Relaxed structures from a DFT study of interstitial H in a stack of monoclinic HfO2(010) between Pt(111) electrodes

They can include metastable forms and reference structures, such as a clean host or a free molecule. Learned potentials proposed many of the starting structures, and made any amorphous part.

A periodic cell (HHf56O112Pt80), relaxed in r2SCAN:
249
Lattice="10.9768 0 0 3.1423 9.7328 0 -0.1696 0.1661 30.4492" pbc="T T T"
Pt 10.302 2.296 0.047
Pt 11.861 4.743 0.002
Pt 6.656 9.635 0.01
Pt 9.343 9.597 0.049
Pt 7.56 2.171 0.059
Pt 9.067 4.777 0.062
Pt 5.154 7.122 0.102
Pt 10.571 7.221 0.056
Pt 3.805 9.645 0.105
Pt 12.004 9.551 0.079
Pt 2.357 7.158 0.191
Pt 3.494 1.458 2.25
Pt 2.206 3.897 2.232
Pt 4.949 3.854 2.234
Pt 0.756 1.509 2.296
Pt 7.705 3.863 2.324
Pt 10.447 3.902 2.342
Pt 3.717 6.279 2.305
Pt 6.462 6.293 2.279
Pt 5.172 8.793 2.306
Pt 6.192 1.432 2.378
Pt 8.958 1.452 2.417
Pt 9.187 6.314 2.379
Pt 11.924 6.331 2.409
Pt 7.922 8.739 2.376
Pt 13.397 8.757 2.426
Pt 10.648 8.768 2.469
Pt 3.592 3.01 4.504
Pt 5.073 5.433 4.534
Pt 2.138 0.595 4.601
Pt 10.389 0.648 4.628
Pt 6.341 2.994 4.585
Pt 11.84 3.045 4.611
Pt 2.343 5.449 4.6
Pt 7.815 5.469 4.595
Pt 3.811 7.871 4.627
Pt 6.534 7.886 4.579
Pt 4.862 0.574 4.65
Pt 9.084 3.053 4.674
Pt 10.559 5.464 4.695
Pt 9.302 7.902 4.686
Pt 12.042 7.878 4.724
Pt 7.631 0.604 4.771
H 13.36 9.287 5.983
Pt 4.949 2.142 6.843
Pt 3.696 4.6 6.79
Pt 6.485 4.613 6.782
Pt 5.184 7.033 6.833
Pt 2.223 2.145 6.879
Pt 11.918 4.61 6.92
Pt 7.967 7.016 6.891
Pt 6.633 9.401 6.916
Pt 7.763 2.225 7
Pt 10.462 2.185 6.987
Pt 9.199 4.609 6.985
Pt 2.451 7.007 7.03
Pt 10.663 7.053 7.014
Pt 3.924 9.447 6.978
Pt 9.359 9.469 7.019
Pt 12.08 9.48 7.157
Pt 5.116 3.819 8.973
Pt 3.536 1.217 9.142
Pt 2.372 3.799 9.072
Pt 6.528 6.192 9.094
Pt 0.719 1.222 9.199
Pt 6.357 1.409 9.152
Pt 3.803 6.261 9.25
Pt 12.043 6.208 9.317
Pt 7.907 8.467 9.287
Pt 10.591 3.792 9.427
Pt 7.898 3.908 9.361
Pt 5.175 8.577 9.399
Pt 10.673 8.621 9.359
Pt 9.369 6.189 9.532
Pt 13.434 8.602 9.527
Pt 9.04 1.357 9.576
O 6.333 1.806 11.113
O 2.434 3.684 11.091
O 3.565 0.939 11.164
O 0.862 1.238 11.221
O 4.374 5.987 11.214
O 7.529 4.38 11.416
O 7.765 8.005 11.421
O 10.292 8.873 11.412
Hf 11.547 3.101 11.764
Hf 6.348 6.162 11.817
Hf 12.35 8.842 11.948
Hf 5.319 0.295 11.993
Hf 7.919 2.542 12.226
Hf 9.573 7.007 12.225
Hf 5.227 9.685 12.249
Hf 3.495 4.655 12.481
O 11.667 7.17 12.743
O 9.948 2.495 12.861
O 5.486 4.812 13.083
O 3.06 9.039 13.186
O 8.537 0.479 13.341
O 5.444 7.765 13.269
O 3.77 0.136 13.403
O 1.467 4.119 13.378
O 7.777 6.473 13.399
O 6.201 1.622 13.471
O 10.069 5.433 13.466
O 1.416 1.368 13.625
O 3.847 3.016 13.629
O 9.244 8.6 13.635
O 2.997 6.104 13.747
O 7.757 3.531 13.951
Hf 10.396 1.078 14.354
Hf 11.943 5.871 14.398
Hf 7.283 8.248 14.516
Hf 5.708 3.407 14.553
Hf 3.853 7.595 14.805
Hf 7.004 0.297 14.938
Hf 2.307 2.709 14.938
Hf 8.577 5.12 14.92
O 12.777 7.486 15.428
O 11.2 2.565 15.529
O 6.527 4.986 15.62
O 8.187 9.748 15.699
O 8.892 0.842 15.885
O 5.739 8.11 15.906
O 3.417 9.377 15.916
O 1.843 4.5 15.991
O 10.482 5.687 15.955
O 8.128 6.91 16.036
O 6.542 2.028 16.084
O 4.21 3.249 16.071
O 10.486 8.586 16.344
O 2.619 1.292 16.355
O 8.887 3.787 16.448
O 4.14 6.233 16.355
Hf 10.912 3.898 17.046
Hf 12.487 8.762 16.986
Hf 4.637 1.43 17.094
Hf 6.182 6.328 17.068
Hf 8.091 2.246 17.518
Hf 3.369 4.678 17.485
Hf 9.665 7.093 17.492
Hf 4.926 9.518 17.465
O 11.707 7.217 18.109
O 10.114 2.356 18.152
O 5.377 4.824 18.188
O 6.937 9.653 18.183
O 1.472 4.084 18.513
O 7.735 6.521 18.543
O 3.038 8.951 18.475
O 8.517 0.426 18.574
O 6.162 1.65 18.582
O 3.814 2.866 18.634
O 10.098 5.308 18.614
O 5.372 7.736 18.595
O 1.476 1.138 18.956
O 7.738 3.582 18.997
O 3.041 6.016 18.99
O 9.34 8.441 18.987
Hf 10.427 0.996 19.623
Hf 11.994 5.886 19.631
Hf 5.71 3.456 19.659
Hf 7.297 8.309 19.651
Hf 6.981 0.26 20.076
Hf 2.283 2.665 20.07
Hf 8.554 5.126 20.092
Hf 3.845 7.553 20.066
O 11.241 2.522 20.734
O 12.78 7.441 20.725
O 6.53 4.978 20.769
O 8.104 9.845 20.753
O 8.884 0.823 21.09
O 4.189 3.265 21.128
O 10.459 5.722 21.119
O 5.763 8.124 21.107
O 1.82 4.472 21.171
O 8.107 6.909 21.224
O 3.413 9.35 21.175
O 6.522 2.037 21.258
O 8.9 3.732 21.525
O 4.173 6.201 21.547
O 2.64 1.312 21.559
O 10.427 8.662 21.605
Hf 10.89 3.891 22.199
Hf 6.19 6.347 22.237
Hf 12.47 8.786 22.226
Hf 4.648 1.467 22.259
Hf 3.347 4.654 22.634
Hf 8.071 2.218 22.693
Hf 9.655 7.134 22.685
Hf 4.95 9.525 22.656
O 10.097 2.369 23.334
O 5.339 4.843 23.362
O 11.677 7.253 23.355
O 7.015 9.651 23.365
O 3.8 2.875 23.726
O 1.439 4.072 23.703
O 10.074 5.304 23.711
O 7.743 6.601 23.742
O 5.382 7.731 23.729
O 3.033 8.922 23.673
O 8.5 0.433 23.767
O 6.172 1.625 23.855
O 7.678 3.672 24.01
O 1.511 1.127 24.145
O 2.982 6.016 24.104
O 9.418 8.396 24.336
Hf 10.434 0.991 24.788
Hf 5.679 3.461 24.798
Hf 11.961 5.847 24.778
Hf 7.355 8.371 24.871
Hf 8.515 5.163 25.164
Hf 3.887 7.485 25.182
Hf 2.309 2.689 25.279
Hf 7.047 0.24 25.443
O 6.559 4.964 25.873
O 11.284 2.429 25.963
O 12.86 7.19 26.14
O 8.178 9.83 26.058
O 8.931 0.713 26.207
O 4.204 3.131 26.213
O 10.356 5.684 26.182
O 5.758 8.123 26.189
O 3.422 9.218 26.237
O 8.916 3.554 26.324
O 1.748 4.426 26.367
O 4.248 6.039 26.634
O 8.084 6.896 26.598
O 6.558 2.025 26.719
O 2.606 1.34 26.773
O 10.593 8.53 27.077
Hf 10.699 3.797 27.327
Hf 6.197 6.308 27.417
Hf 4.565 1.527 27.46
Hf 12.666 8.954 27.469
Hf 4.993 9.433 27.74
Hf 2.618 5.643 27.799
Hf 9.791 6.831 27.916
Hf 7.766 3.175 27.989
O 6.315 4.571 28.401
O 8.941 4.963 28.383
O 11.495 5.44 28.38
O 6.901 9.623 28.449
O 9.697 2.482 28.488
O 2.205 7.39 28.624
O 5.038 7.535 28.552
O 3.222 9.866 28.565
Pt 4.699 2.385 30.118
Pt 3.395 4.783 30.189
Pt 1.964 2.468 30.295
Pt 6.075 4.746 30.443
Pt 7.73 7.344 30.391

A periodic cell (HHf56O112Pt80), relaxed in r2SCAN:
249
Lattice="10.9768 0 0 3.1423 9.7328 0 -0.1696 0.1661 30.4492" pbc="T T T"
Pt 10.301 2.299 0.05
Pt 11.852 4.745 0.002
Pt 10.57 7.222 0.048
Pt 6.657 9.638 0.01
Pt 9.343 9.603 0.035
Pt 7.562 2.175 0.058
Pt 9.062 4.783 0.056
Pt 5.149 7.125 0.102
Pt 3.805 9.648 0.112
Pt 12.005 9.557 0.084
Pt 2.353 7.162 0.197
Pt 2.203 3.915 2.238
Pt 4.941 3.872 2.234
Pt 0.744 1.516 2.31
Pt 3.485 1.47 2.251
Pt 7.703 3.868 2.32
Pt 10.45 3.915 2.336
Pt 3.718 6.305 2.313
Pt 6.462 6.301 2.277
Pt 5.168 8.803 2.308
Pt 6.182 1.448 2.361
Pt 8.964 1.46 2.429
Pt 9.185 6.32 2.369
Pt 11.925 6.352 2.415
Pt 7.916 8.748 2.37
Pt 10.639 8.767 2.45
Pt 13.393 8.775 2.442
Pt 3.584 3.029 4.504
Pt 5.068 5.462 4.535
Pt 2.117 0.609 4.603
Pt 4.839 0.588 4.639
Pt 6.335 3.022 4.58
Pt 11.83 3.052 4.611
Pt 2.345 5.468 4.601
Pt 7.818 5.489 4.589
Pt 3.793 7.904 4.65
Pt 6.523 7.902 4.575
Pt 7.589 0.613 4.704
Pt 10.377 0.624 4.687
Pt 9.095 3.083 4.663
Pt 10.573 5.489 4.686
Pt 9.3 7.91 4.675
Pt 12.056 7.917 4.744
H 8.509 1.012 6.135
Pt 4.949 2.147 6.833
Pt 3.704 4.609 6.791
Pt 6.483 4.652 6.775
Pt 5.184 7.061 6.84
Pt 2.228 2.15 6.879
Pt 11.934 4.626 6.916
Pt 7.964 7.044 6.887
Pt 6.621 9.417 6.911
Pt 3.879 9.463 6.942
Pt 10.488 2.209 6.991
Pt 9.219 4.651 6.98
Pt 2.468 7.022 7.021
Pt 10.665 7.059 7.011
Pt 9.361 9.475 7.014
Pt 7.757 2.316 7.063
Pt 12.154 9.409 7.155
Pt 5.134 3.808 8.967
Pt 3.524 1.21 9.141
Pt 2.38 3.791 9.071
Pt 6.54 6.191 9.095
Pt 0.715 1.2 9.188
Pt 6.33 1.37 9.161
Pt 3.812 6.25 9.243
Pt 12.056 6.2 9.315
Pt 7.92 8.462 9.289
Pt 10.598 3.787 9.423
Pt 7.902 3.898 9.382
Pt 5.183 8.572 9.382
Pt 10.692 8.615 9.359
Pt 9.381 6.186 9.537
Pt 13.45 8.586 9.547
Pt 9.032 1.335 9.555
O 6.336 1.806 11.117
O 2.442 3.675 11.089
O 3.566 0.933 11.163
O 0.864 1.231 11.214
O 4.38 5.979 11.209
O 7.542 4.385 11.423
O 7.768 8.003 11.421
O 10.295 8.869 11.411
Hf 11.554 3.094 11.76
Hf 6.351 6.162 11.819
Hf 5.322 0.294 11.994
Hf 12.351 8.837 11.952
Hf 7.921 2.54 12.23
Hf 9.574 7.004 12.227
Hf 5.228 9.683 12.249
Hf 3.498 4.652 12.48
O 11.667 7.167 12.747
O 9.95 2.49 12.852
O 5.489 4.809 13.083
O 3.061 9.038 13.19
O 8.537 0.479 13.341
O 5.445 7.762 13.267
O 3.771 0.135 13.404
O 1.47 4.116 13.374
O 7.779 6.473 13.402
O 6.202 1.621 13.474
O 10.07 5.431 13.469
O 1.417 1.368 13.621
O 3.849 3.015 13.629
O 9.245 8.6 13.634
O 2.999 6.102 13.745
O 7.759 3.528 13.954
Hf 10.397 1.076 14.354
Hf 11.945 5.866 14.398
Hf 7.285 8.248 14.517
Hf 5.71 3.406 14.555
Hf 3.854 7.591 14.806
Hf 7.005 0.295 14.94
Hf 2.308 2.707 14.937
Hf 8.579 5.119 14.922
O 12.779 7.482 15.43
O 11.201 2.564 15.527
O 6.528 4.984 15.622
O 8.189 9.745 15.701
O 8.894 0.84 15.885
O 5.74 8.108 15.906
O 3.418 9.375 15.917
O 1.845 4.497 15.99
O 10.484 5.684 15.956
O 8.13 6.908 16.037
O 6.543 2.026 16.086
O 4.211 3.246 16.072
O 10.488 8.583 16.344
O 2.62 1.29 16.355
O 8.888 3.785 16.449
O 4.141 6.23 16.355
Hf 10.914 3.895 17.046
Hf 12.489 8.76 16.986
Hf 4.638 1.428 17.095
Hf 6.184 6.326 17.069
Hf 8.092 2.244 17.519
Hf 3.371 4.675 17.486
Hf 9.667 7.091 17.493
Hf 4.927 9.515 17.466
O 11.708 7.215 18.11
O 10.115 2.353 18.152
O 5.378 4.822 18.189
O 6.938 9.651 18.183
O 1.474 4.082 18.513
O 7.736 6.519 18.544
O 3.039 8.949 18.475
O 8.518 0.424 18.574
O 6.163 1.648 18.584
O 3.815 2.864 18.634
O 10.1 5.306 18.615
O 5.373 7.734 18.595
O 1.477 1.136 18.956
O 7.739 3.579 18.998
O 3.043 6.014 18.99
O 9.341 8.439 18.987
Hf 10.428 0.993 19.624
Hf 11.996 5.884 19.631
Hf 5.712 3.454 19.66
Hf 7.298 8.307 19.652
Hf 6.983 0.258 20.076
Hf 2.284 2.663 20.07
Hf 8.556 5.124 20.092
Hf 3.846 7.55 20.066
O 11.242 2.52 20.734
O 12.782 7.438 20.726
O 6.532 4.976 20.77
O 8.105 9.843 20.754
O 8.886 0.821 21.091
O 4.19 3.263 21.128
O 10.46 5.72 21.119
O 5.764 8.122 21.107
O 1.821 4.47 21.172
O 8.108 6.907 21.225
O 3.414 9.348 21.175
O 6.523 2.035 21.258
O 8.901 3.73 21.525
O 4.175 6.199 21.548
O 2.641 1.31 21.559
O 10.428 8.66 21.605
Hf 10.891 3.889 22.199
Hf 6.191 6.345 22.238
Hf 12.471 8.785 22.227
Hf 4.649 1.465 22.26
Hf 3.349 4.652 22.635
Hf 8.072 2.216 22.692
Hf 9.656 7.132 22.686
Hf 4.951 9.524 22.657
O 10.098 2.368 23.334
O 5.34 4.841 23.363
O 11.678 7.251 23.356
O 7.016 9.649 23.366
O 3.801 2.873 23.727
O 1.44 4.07 23.704
O 10.075 5.302 23.71
O 7.744 6.599 23.741
O 5.383 7.73 23.73
O 3.034 8.921 23.674
O 8.502 0.431 23.767
O 6.173 1.623 23.855
O 7.678 3.671 24.009
O 1.512 1.125 24.146
O 2.984 6.015 24.105
O 9.418 8.395 24.336
Hf 10.435 0.99 24.789
Hf 5.681 3.46 24.799
Hf 11.962 5.846 24.778
Hf 7.356 8.369 24.872
Hf 8.515 5.162 25.163
Hf 3.888 7.484 25.183
Hf 2.309 2.688 25.28
Hf 7.048 0.24 25.442
O 6.56 4.963 25.874
O 11.285 2.428 25.964
O 12.861 7.188 26.142
O 8.178 9.829 26.059
O 8.932 0.714 26.207
O 4.205 3.129 26.213
O 10.357 5.684 26.181
O 5.758 8.123 26.19
O 3.422 9.217 26.239
O 8.918 3.552 26.323
O 1.748 4.425 26.368
O 4.249 6.039 26.636
O 8.084 6.897 26.596
O 6.558 2.026 26.718
O 2.606 1.34 26.776
O 10.595 8.53 27.075
Hf 10.699 3.797 27.325
Hf 6.197 6.308 27.418
Hf 4.565 1.526 27.461
Hf 12.668 8.955 27.471
Hf 4.991 9.433 27.741
Hf 2.617 5.646 27.8
Hf 9.791 6.832 27.912
Hf 7.765 3.176 27.987
O 6.313 4.57 28.4
O 8.938 4.964 28.378
O 11.495 5.44 28.38
O 9.698 2.484 28.49
O 6.898 9.623 28.451
O 2.203 7.393 28.627
O 5.037 7.535 28.553
O 3.222 9.868 28.569
Pt 4.697 2.392 30.115
Pt 3.391 4.789 30.192
Pt 1.963 2.472 30.316
Pt 6.072 4.749 30.442
Pt 7.727 7.349 30.386

A periodic cell (HHf56O112Pt80), relaxed in r2SCAN:
249
Lattice="10.9768 0 0 3.1423 9.7328 0 -0.1696 0.1661 30.4492" pbc="T T T"
Pt 10.303 2.295 0.049
Pt 10.569 7.222 0.047
Pt 6.658 9.639 0.006
Pt 9.343 9.601 0.039
Pt 7.562 2.173 0.063
Pt 9.067 4.781 0.055
Pt 5.152 7.124 0.097
Pt 3.807 9.645 0.107
Pt 12.004 9.556 0.089
Pt 2.354 7.163 0.188
Pt 3.476 1.457 2.247
Pt 2.195 3.9 2.221
Pt 4.934 3.859 2.229
Pt 0.735 1.5 2.31
Pt 7.696 3.861 2.317
Pt 10.439 3.902 2.332
Pt 3.711 6.29 2.303
Pt 6.456 6.295 2.272
Pt 5.16 8.793 2.306
Pt 6.177 1.435 2.369
Pt 8.957 1.446 2.437
Pt 9.18 6.315 2.367
Pt 11.918 6.334 2.394
Pt 7.911 8.744 2.371
Pt 13.388 8.762 2.437
Pt 10.634 8.767 2.459
Pt 3.572 3.016 4.497
Pt 5.06 5.453 4.527
Pt 2.096 0.597 4.602
Pt 4.835 0.58 4.647
Pt 6.319 3.007 4.569
Pt 11.818 3.035 4.593
Pt 2.333 5.45 4.584
Pt 7.808 5.473 4.583
Pt 3.78 7.892 4.646
Pt 6.512 7.895 4.572
Pt 7.598 0.596 4.747
Pt 10.336 0.597 4.705
Pt 9.075 3.047 4.66
Pt 10.554 5.463 4.674
Pt 9.287 7.902 4.673
Pt 12.038 7.883 4.71
Pt 4.935 2.147 6.84
Pt 3.691 4.613 6.782
Pt 6.474 4.635 6.771
Pt 5.17 7.049 6.832
Pt 2.227 2.153 6.87
Pt 11.921 4.623 6.904
Pt 7.947 7.032 6.879
Pt 6.603 9.413 6.906
Pt 3.857 9.452 6.947
Pt 7.707 2.245 6.951
Pt 10.504 2.223 6.959
Pt 9.189 4.625 6.977
Pt 2.45 7.023 7.009
Pt 10.643 7.036 6.989
Pt 9.34 9.465 7.02
Pt 12.09 9.383 7.054
H 9.107 1.327 7.669
Pt 5.12 3.834 8.966
Pt 3.549 1.227 9.133
Pt 2.376 3.811 9.063
Pt 6.533 6.207 9.088
Pt 0.731 1.23 9.191
Pt 6.369 1.435 9.154
Pt 3.81 6.274 9.239
Pt 12.052 6.232 9.297
Pt 7.93 8.478 9.28
Pt 10.713 8.667 9.336
Pt 10.6 3.811 9.424
Pt 7.907 3.932 9.365
Pt 5.184 8.592 9.36
Pt 9.383 6.208 9.52
Pt 13.45 8.618 9.525
Pt 9.048 1.369 9.7
O 6.324 1.817 11.115
O 2.429 3.702 11.082
O 3.568 0.934 11.154
O 0.882 1.252 11.214
O 4.379 5.993 11.205
O 7.538 4.378 11.414
O 7.767 8.004 11.41
O 10.293 8.871 11.398
Hf 11.544 3.11 11.76
Hf 6.354 6.16 11.812
Hf 12.352 8.85 11.943
Hf 5.323 0.292 11.986
Hf 7.922 2.533 12.227
Hf 9.577 7.007 12.217
Hf 5.23 9.69 12.249
Hf 3.499 4.657 12.475
O 11.668 7.171 12.736
O 9.957 2.497 12.87
O 5.49 4.81 13.076
O 3.064 9.042 13.18
O 8.538 0.478 13.343
O 5.447 7.766 13.264
O 3.776 0.135 13.396
O 1.471 4.118 13.374
O 7.781 6.473 13.394
O 6.204 1.619 13.469
O 10.072 5.432 13.459
O 1.423 1.361 13.631
O 3.85 3.018 13.622
O 9.247 8.6 13.627
O 3 6.105 13.74
O 7.76 3.53 13.95
Hf 10.401 1.077 14.354
Hf 11.945 5.872 14.391
Hf 5.711 3.406 14.548
Hf 7.286 8.247 14.511
Hf 3.857 7.594 14.8
Hf 7.007 0.295 14.935
Hf 2.311 2.71 14.935
Hf 8.581 5.119 14.915
O 12.78 7.486 15.422
O 11.206 2.563 15.53
O 6.529 4.986 15.615
O 8.19 9.745 15.695
O 8.895 0.841 15.884
O 10.485 5.685 15.949
O 5.742 8.109 15.901
O 3.42 9.374 15.914
O 1.846 4.501 15.987
O 8.131 6.909 16.031
O 6.544 2.026 16.081
O 4.213 3.247 16.066
O 4.142 6.232 16.35
O 10.488 8.583 16.34
O 2.623 1.291 16.352
O 8.889 3.786 16.444
Hf 10.915 3.897 17.042
Hf 12.49 8.76 16.983
Hf 4.639 1.428 17.09
Hf 6.185 6.326 17.063
Hf 8.094 2.245 17.514
Hf 3.372 4.676 17.481
Hf 9.668 7.091 17.488
Hf 4.929 9.516 17.461
O 10.116 2.355 18.149
O 11.709 7.214 18.105
O 5.379 4.822 18.184
O 6.94 9.65 18.179
O 1.475 4.082 18.51
O 7.737 6.519 18.539
O 3.04 8.949 18.471
O 8.519 0.424 18.571
O 6.164 1.648 18.579
O 3.817 2.864 18.63
O 10.1 5.306 18.61
O 5.374 7.734 18.59
O 1.478 1.136 18.952
O 7.739 3.579 18.993
O 3.044 6.014 18.986
O 9.342 8.438 18.983
Hf 10.429 0.993 19.619
Hf 11.997 5.884 19.627
Hf 7.299 8.306 19.647
Hf 5.712 3.453 19.654
Hf 6.983 0.258 20.072
Hf 2.285 2.663 20.065
Hf 8.556 5.123 20.087
Hf 3.847 7.55 20.062
O 11.243 2.519 20.73
O 12.782 7.438 20.721
O 8.106 9.842 20.749
O 6.532 4.975 20.765
O 8.886 0.82 21.087
O 4.191 3.262 21.124
O 10.461 5.719 21.115
O 5.764 8.121 21.103
O 1.822 4.47 21.168
O 8.109 6.907 21.221
O 3.415 9.348 21.171
O 6.524 2.034 21.254
O 8.901 3.729 21.521
O 4.175 6.199 21.544
O 2.642 1.309 21.555
O 10.428 8.659 21.601
Hf 10.891 3.888 22.195
Hf 6.192 6.344 22.233
Hf 12.471 8.783 22.222
Hf 4.649 1.464 22.255
Hf 3.349 4.652 22.629
Hf 8.072 2.215 22.688
Hf 9.656 7.131 22.681
Hf 4.952 9.523 22.652
O 10.098 2.367 23.33
O 5.341 4.84 23.359
O 11.678 7.25 23.351
O 7.016 9.648 23.362
O 3.801 2.872 23.722
O 1.44 4.069 23.699
O 10.075 5.301 23.706
O 7.744 6.597 23.738
O 5.383 7.729 23.725
O 3.034 8.92 23.669
O 8.502 0.43 23.763
O 6.173 1.622 23.852
O 7.678 3.668 24.006
O 1.512 1.124 24.141
O 2.983 6.013 24.1
O 9.419 8.393 24.333
Hf 10.435 0.989 24.783
Hf 5.68 3.459 24.794
Hf 11.961 5.843 24.773
Hf 7.356 8.368 24.867
Hf 8.515 5.159 25.16
Hf 3.888 7.482 25.177
Hf 2.309 2.686 25.275
Hf 7.048 0.238 25.438
O 6.56 4.961 25.87
O 11.284 2.426 25.96
O 12.862 7.186 26.136
O 8.178 9.826 26.054
O 8.932 0.712 26.202
O 4.205 3.127 26.209
O 10.356 5.681 26.177
O 5.759 8.12 26.186
O 3.423 9.215 26.233
O 8.916 3.55 26.322
O 1.748 4.423 26.363
O 4.249 6.037 26.63
O 8.084 6.894 26.593
O 6.559 2.021 26.718
O 2.606 1.337 26.77
O 10.595 8.528 27.072
Hf 10.698 3.793 27.324
Hf 6.197 6.305 27.413
Hf 4.565 1.524 27.457
Hf 12.669 8.951 27.462
Hf 4.991 9.432 27.736
Hf 2.618 5.643 27.794
Hf 9.79 6.829 27.907
Hf 7.765 3.173 27.987
O 6.313 4.568 28.399
O 8.939 4.96 28.378
O 11.493 5.44 28.373
O 6.899 9.619 28.445
O 9.696 2.48 28.489
O 5.036 7.534 28.548
O 2.204 7.39 28.62
O 3.22 9.864 28.564
Pt 4.699 2.388 30.113
Pt 3.394 4.786 30.184
Pt 1.964 2.468 30.296
Pt 6.077 4.75 30.441
Pt 11.689 4.909 30.439
Pt 7.728 7.347 30.385
